Relaxed point defects in Be4Te3Se (P-4m2)

Each is one defect in a periodic cell, named by the atoms that it adds and removes. Nearby atoms may have rearranged, and its site needn't be the most stable one. Unless it was free, the lattice is the bulk crystal's, which may come from another functional.

Sb in place of one Se atom (Be64SbSe15Te48, charge -1), relaxed in r2SCAN:
128
Lattice="7.84 7.84 -11.0489 7.84 -7.84 -11.0489 -7.84 7.84 -11.0489" pbc="T T T"
Te 5.861 5.869 -30.304
Te 5.862 9.809 -30.303
Be 5.802 7.839 -28.874
Sb 7.839 7.839 -27.624
Be 7.841 5.805 -26.366
Be 3.926 5.885 -26.4
Be 3.927 9.794 -26.4
Te 5.87 5.859 -24.941
Te 9.813 5.86 -24.941
Be 1.956 3.921 -23.531
Be 5.866 3.92 -23.52
Be 9.813 3.921 -23.521
Be 1.958 7.84 -23.531
Be 5.881 7.839 -23.539
Be 1.956 11.757 -23.531
Te 0 3.92 -22.096
Te 3.914 3.925 -22.097
Te 7.84 3.918 -22.094
Te 3.918 7.84 -22.1
Te 3.915 11.754 -22.098
Be 0.001 1.956 -20.653
Be 3.919 1.974 -20.67
Be 7.84 1.961 -20.659
Be 11.762 1.974 -20.67
Be 0 5.88 -20.658
Be 3.917 5.884 -20.659
Be 7.841 5.879 -20.66
Be 0 9.798 -20.657
Be 3.918 9.796 -20.66
Be 0 13.722 -20.654
Te 1.979 -1.971 -19.255
Te 1.979 1.969 -19.254
Te 5.882 -1.959 -19.233
Te 9.798 -1.959 -19.233
Te 5.882 1.958 -19.233
Te 9.798 1.958 -19.234
Te -1.96 5.88 -19.23
Te 1.961 5.879 -19.23
Te 5.88 5.879 -19.228
Te -1.961 9.797 -19.23
Te 1.961 9.799 -19.23
Be 2.036 -0.001 -17.825
Be 5.892 -0.001 -17.777
Be 9.787 -0.001 -17.777
Be -1.956 3.912 -17.791
Be 1.954 3.912 -17.79
Be 5.878 3.914 -17.791
Be 9.801 3.914 -17.79
Be -1.959 7.839 -17.793
Be 1.958 7.839 -17.794
Be 5.878 7.839 -17.79
Be -1.956 11.765 -17.792
Be 1.954 11.766 -17.791
Se 3.97 0 -16.571
Se 7.84 0 -16.567
Se 11.708 0 -16.571
Se 3.923 3.922 -16.574
Se 7.84 3.92 -16.572
Se -0.001 3.966 -16.577
Se 0 7.839 -16.58
Se 3.92 7.84 -16.576
Se -0.001 11.713 -16.578
Be 3.916 -1.956 -15.352
Be 3.915 1.955 -15.352
Be -3.913 5.878 -15.353
Be 0.001 5.889 -15.369
Be 3.915 5.878 -15.353
Be 7.841 5.878 -15.353
Be -3.913 9.801 -15.353
Be 0 9.789 -15.369
Be 3.915 9.801 -15.353
Be 7.84 -1.96 -15.349
Be 0.002 2.034 -15.317
Be 7.841 1.959 -15.349
Te 5.882 -1.961 -13.916
Te 9.799 -1.961 -13.915
Te -1.969 1.98 -13.893
Te 1.972 1.979 -13.891
Te 5.881 1.96 -13.916
Te 9.8 1.96 -13.916
Te -1.956 5.881 -13.916
Te 1.958 5.882 -13.915
Te 5.88 5.878 -13.92
Te -1.956 9.798 -13.915
Te 1.958 9.798 -13.916
Be 5.884 -3.918 -12.481
Be 1.958 -0.001 -12.488
Be 5.883 -0.001 -12.482
Be -1.973 3.918 -12.472
Be 1.973 3.919 -12.472
Be 5.884 3.917 -12.482
Be -5.877 7.839 -12.483
Be -1.963 7.839 -12.485
Be 1.962 7.84 -12.485
Be 5.878 7.84 -12.483
Te 3.922 0 -11.052
Te -3.918 7.84 -11.052
Te -0.001 7.84 -11.051
Te 3.917 7.84 -11.053
Te 3.925 -3.915 -11.049
Te -0.002 0 -11.045
Te 7.84 0 -11.048
Te 0 3.921 -11.045
Te 3.925 3.914 -11.05
Te 7.84 3.918 -11.047
Be 3.923 -1.957 -9.611
Be 0.001 1.96 -9.61
Be 3.923 1.956 -9.611
Be -3.921 5.865 -9.621
Be 0 5.878 -9.61
Be 3.921 5.865 -9.621
Te 1.962 -1.962 -8.179
Te -1.96 1.96 -8.179
Te 1.962 1.961 -8.178
Be 1.96 -0.001 -6.742
Be -1.963 3.924 -6.742
Be 1.961 3.924 -6.74
Se 3.917 -3.918 -5.524
Se -0.001 0 -5.525
Se 3.918 0 -5.527
Se -3.918 3.917 -5.525
Se -0.001 3.919 -5.524
Se 3.917 3.917 -5.524
Be 0.001 1.961 -4.304
Te 1.962 -1.962 -2.871
Te -1.959 1.961 -2.871
Te 1.962 1.96 -2.871
Te 0 -0.001 -0.007

Sb in place of one Se atom (Be64SbSe15Te48, atomic moments summing to 0.6 μB), relaxed in r2SCAN:
128
Lattice="7.84 7.84 -11.0489 7.84 -7.84 -11.0489 -7.84 7.84 -11.0489" pbc="T T T"
Te 7.837 7.84 -33.134
Te 5.853 5.874 -30.279
Te 5.852 9.807 -30.279
Be 5.702 7.841 -28.837
Sb 7.827 7.836 -27.623
Be 7.846 5.697 -26.403
Be 3.907 5.872 -26.4
Be 3.906 9.807 -26.402
Te 5.877 5.861 -24.977
Te 9.801 5.856 -24.972
Be 5.893 7.839 -23.556
Be 1.954 3.914 -23.522
Be 5.872 3.913 -23.528
Be 9.806 3.913 -23.525
Be 1.961 7.839 -23.534
Be 1.954 11.765 -23.523
Te 3.908 0 -22.094
Te -0.004 3.911 -22.084
Te 3.918 3.921 -22.1
Te 7.835 3.921 -22.104
Te 11.756 3.921 -22.101
Te 3.93 7.84 -22.115
Te -0.004 11.769 -22.084
Te 3.917 11.759 -22.1
Be 3.923 1.967 -20.663
Be 7.836 1.964 -20.661
Be 11.75 1.97 -20.664
Be 0 5.879 -20.657
Be 3.924 5.884 -20.667
Be 7.838 5.882 -20.665
Be 0 9.799 -20.657
Be 3.925 9.795 -20.667
Be -0.009 1.948 -20.636
Be -0.008 13.731 -20.636
Te 1.972 -1.965 -19.222
Te 5.878 -1.963 -19.23
Te 9.79 -1.961 -19.231
Te 1.972 1.967 -19.224
Te 5.878 1.965 -19.231
Te 9.79 1.962 -19.231
Te -1.969 5.886 -19.24
Te 1.967 5.889 -19.238
Te 5.879 5.881 -19.235
Te 9.796 5.882 -19.237
Te -1.969 9.794 -19.24
Te 1.967 9.792 -19.238
Be 2.144 0.002 -17.785
Be 5.917 0.001 -17.788
Be 9.759 0 -17.785
Be -1.972 3.929 -17.793
Be 1.967 3.934 -17.79
Be 5.878 3.924 -17.787
Be 9.796 3.924 -17.79
Be -1.965 7.84 -17.788
Be 1.962 7.84 -17.784
Be 5.879 7.84 -17.789
Be -1.971 11.75 -17.792
Be 1.966 11.746 -17.789
Se 4.007 0 -16.556
Se 7.836 0 -16.566
Se 11.666 -0.001 -16.558
Se 3.921 3.925 -16.57
Se 7.839 3.921 -16.575
Se 11.754 3.924 -16.574
Se -0.001 4.012 -16.589
Se -0.002 7.84 -16.578
Se 3.922 7.84 -16.568
Se -0.001 11.668 -16.587
Se 3.921 11.755 -16.571
Be 7.838 -1.964 -15.352
Be 7.838 1.963 -15.353
Be 0.006 2.142 -15.356
Be -3.928 5.881 -15.354
Be -0.004 5.919 -15.353
Be 3.922 5.882 -15.35
Be 7.838 5.88 -15.353
Be -3.928 9.799 -15.355
Be -0.004 9.76 -15.352
Be 3.922 9.798 -15.35
Be 3.929 -1.972 -15.346
Be 3.93 1.972 -15.346
Te 5.883 -1.966 -13.91
Te 9.791 -1.969 -13.91
Te -1.964 1.977 -13.93
Te 1.962 1.981 -13.924
Te 5.884 1.966 -13.91
Te 9.791 1.968 -13.91
Te -1.97 5.884 -13.92
Te 1.958 5.884 -13.919
Te 5.879 5.883 -13.914
Te 9.794 5.881 -13.915
Te -1.971 9.795 -13.92
Te 1.958 9.796 -13.919
Te 5.879 9.797 -13.914
Be 5.881 -3.925 -12.474
Be 1.946 -0.002 -12.506
Be 5.881 0 -12.481
Be -1.969 3.927 -12.48
Be 1.966 3.927 -12.476
Be 5.882 3.925 -12.474
Be -5.889 7.84 -12.477
Be -1.97 7.84 -12.477
Be 1.96 7.84 -12.478
Be 5.881 7.839 -12.475
Te 0 0 -11.061
Te 3.907 -0.001 -11.067
Te -0.005 3.919 -11.055
Te 3.917 3.918 -11.052
Te -0.007 7.84 -11.051
Te 7.842 -0.001 -11.05
Te 3.918 7.84 -11.048
Be 3.914 -1.957 -9.619
Be -0.002 1.957 -9.617
Be 3.914 1.955 -9.618
Be -3.917 5.873 -9.613
Be -0.004 5.876 -9.612
Be 3.909 5.871 -9.616
Te -1.96 1.96 -8.186
Te 1.956 1.958 -8.188
Be 1.957 0 -6.74
Be -1.961 3.916 -6.737
Be 1.956 3.916 -6.741
Se -0.001 0 -5.523
Se 3.916 0 -5.523
Se -0.001 3.919 -5.526
Se 3.914 3.917 -5.526
Be -0.002 1.96 -4.304
Te 1.955 1.958 -2.866
